Relaxed point defects in SiBeCo2 (Fm-3m)

Each is one defect in a periodic cell, named by the atoms that it adds and removes. Nearby atoms may have rearranged, and its site needn't be the most stable one. Unless it was free, the lattice is the bulk crystal's, which may come from another functional.

One interstitial H atom (Be4Co8HSi4, net moment 0.1 μB), relaxed in r2SCAN with the lattice free:
17
Lattice="-5.4692 5.3522 0.0096 5.4692 -10.7045 -0.0096 19.1323 -18.7329 5.2355" pbc="T T T"
Be -2.569 -0.009 0.034
Si -0.142 -0.009 0.02
Co 6.816 -9.38 1.254
Co 4.08 -6.723 1.316
Co 4.08 -3.998 1.316
Co 1.347 -1.342 1.263
Si 10.966 -13.389 2.568
Si 8.169 -10.713 2.576
Be 8.145 -8.037 2.585
Be 5.468 -5.361 2.588
Co 15.028 -17.386 3.89
Co 12.293 -14.736 3.896
Co 12.293 -12.042 3.896
Co 9.558 -9.393 3.899
H 20.633 -24.094 4.637
Be 19.112 -21.418 5.211
Si 16.398 -16.065 5.216
